Relaxed structures from a DFT study of these cases:
- an inhibitor layer of acetic acid (bound by AcOH → C2H3O2* + ½ H2) on bare Pt(111)
- a full inhibitor layer of acetic acid (bound by AcOH → C2H3O2* + ½ H2) on bare Pt(111)

They can include metastable forms and reference structures, such as a clean host or a free molecule. Learned potentials proposed many of the starting structures, and made any amorphous part.

A slab (C22H33O22Pt100), relaxed in r2SCAN+rVV10 with the first 50 atoms held:
177
Lattice="13.878 0 0 -6.939 12.0187 0 0 0 25" pbc="T T F"
Pt 0 1.602 6
Pt 2.776 1.602 6
Pt 5.551 1.602 6
Pt 8.327 1.602 6
Pt 11.102 1.602 6
Pt -1.388 4.006 6
Pt 1.388 4.006 6
Pt 4.163 4.006 6
Pt 6.939 4.006 6
Pt 9.715 4.006 6
Pt -2.776 6.41 6
Pt 0 6.41 6
Pt 2.776 6.41 6
Pt 5.551 6.41 6
Pt 8.327 6.41 6
Pt -4.163 8.814 6
Pt -1.388 8.814 6
Pt 1.388 8.814 6
Pt 4.163 8.814 6
Pt 6.939 8.814 6
Pt -5.551 11.217 6
Pt -2.776 11.217 6
Pt 0 11.217 6
Pt 2.776 11.217 6
Pt 5.551 11.217 6
Pt 1.388 0.801 8.266
Pt 4.163 0.801 8.266
Pt 6.939 0.801 8.266
Pt 9.715 0.801 8.266
Pt 12.49 0.801 8.266
Pt 0 3.205 8.266
Pt 2.776 3.205 8.266
Pt 5.551 3.205 8.266
Pt 8.327 3.205 8.266
Pt 11.102 3.205 8.266
Pt -1.388 5.609 8.266
Pt 1.388 5.609 8.266
Pt 4.163 5.609 8.266
Pt 6.939 5.609 8.266
Pt 9.715 5.609 8.266
Pt -2.776 8.012 8.266
Pt 0 8.012 8.266
Pt 2.776 8.012 8.266
Pt 5.551 8.012 8.266
Pt 8.327 8.012 8.266
Pt -4.163 10.416 8.266
Pt -1.388 10.416 8.266
Pt 1.388 10.416 8.266
Pt 4.163 10.416 8.266
Pt 6.939 10.416 8.266
Pt 0.004 -0.001 10.471
Pt 5.556 0.01 10.543
Pt 11.12 -0.001 10.548
Pt 1.429 2.406 10.487
Pt 4.168 2.442 10.522
Pt 12.475 2.408 10.466
Pt -0.049 4.813 10.509
Pt 2.777 4.842 10.527
Pt 5.568 4.806 10.532
Pt 8.313 4.815 10.521
Pt -1.414 7.242 10.514
Pt 1.337 7.196 10.516
Pt 6.907 7.203 10.512
Pt 9.717 7.181 10.503
Pt -2.769 9.634 10.469
Pt 2.759 9.599 10.513
Pt 8.296 9.623 10.483
Pt -4.149 12.015 10.545
Pt 1.414 11.997 10.523
Pt 6.921 2.388 10.558
Pt 9.685 2.385 10.553
Pt 11.075 4.784 10.56
Pt 4.136 7.23 10.563
Pt 0.008 9.627 10.569
Pt 5.543 9.608 10.557
Pt 0.006 1.636 12.69
Pt 1.31 4.011 12.748
Pt -4.201 8.83 12.673
Pt 5.463 1.634 12.827
Pt 8.267 1.567 12.817
Pt 11.089 1.586 12.807
Pt 2.724 1.676 12.808
Pt -1.445 3.942 12.809
Pt 6.893 4.021 12.82
Pt 9.64 3.989 12.806
Pt 4.089 4.085 12.817
Pt -2.852 6.413 12.802
Pt -0.127 6.367 12.807
Pt 2.637 6.424 12.813
Pt 5.47 6.429 12.816
Pt 8.284 6.448 12.791
Pt -1.456 8.828 12.797
Pt 1.313 8.814 12.823
Pt 4.129 8.831 12.826
Pt 6.908 8.814 12.799
Pt -5.555 11.246 12.777
Pt -2.832 11.213 12.806
Pt -0.033 11.229 12.823
Pt 2.785 11.204 12.801
Pt 5.603 11.259 12.811
O 8.199 1.342 14.891
O 5.197 1.616 14.91
O 2.926 1.655 14.881
O 11.232 1.719 14.882
O -1.443 3.641 14.917
O 7.179 4.026 14.914
O 9.447 4.015 14.872
O 4.203 4.308 14.905
O -0.399 6.312 14.902
O 5.353 6.265 14.899
O -2.667 6.366 14.872
O 2.459 6.589 14.897
O 8.286 6.714 14.888
O 1.359 8.573 14.906
O 7.122 8.656 14.888
O -1.62 9.002 14.891
O 4.152 9.094 14.905
O -2.79 10.941 14.894
O 3.012 11.055 14.879
O -5.677 11.284 14.853
O 0.124 11.398 14.905
O 5.939 11.383 14.919
C 7.656 0.35 15.448
C 4.053 1.615 15.445
C 11.836 2.666 15.45
C 8.322 4.047 15.443
C -1.541 6.318 15.437
C 7.74 7.707 15.439
C -2.244 9.947 15.443
C 3.642 10.118 15.439
C 7.087 11.354 15.438
C 4.754 5.301 15.451
C 1.861 7.551 15.45
C 4.024 1.584 16.948
C 8.377 4.089 16.945
C -1.563 6.264 16.94
C 1.764 7.469 16.95
C 7.859 7.799 16.938
C -2.371 9.852 16.941
C 3.776 10.242 16.933
C 7.143 11.422 16.942
C 7.723 0.343 16.951
C 11.851 2.633 16.956
C 4.692 5.329 16.954
H 1.382 6.486 17.222
H 8.391 8.718 17.189
H -2.893 8.925 17.188
H 4.177 11.229 17.158
H 13.523 0.272 17.288
H 8.741 0.578 17.262
H 4.795 0.911 17.32
H 7.056 1.12 17.33
H 3.042 1.275 17.298
H 11.416 1.707 17.324
H 4.233 2.589 17.315
H -1.002 2.746 17.311
H 8.43 3.064 17.314
H 11.273 3.48 17.326
H 5.356 4.555 17.343
H 7.488 4.569 17.349
H 9.272 4.621 17.263
H 3.677 5.1 17.274
H -0.971 5.413 17.275
H -2.586 6.18 17.302
H 5.003 6.3 17.334
H 8.393 6.941 17.34
H -1.107 7.174 17.332
H 1.113 8.251 17.335
H 4.433 9.467 17.323
H -2.919 10.702 17.339
H 0.48 11.394 17.345
H -5.702 11.481 17.278
H 2.762 7.578 17.376
H 6.861 7.861 17.373
H -1.375 9.801 17.383
H 2.79 10.157 17.391
H 6.669 10.531 17.353
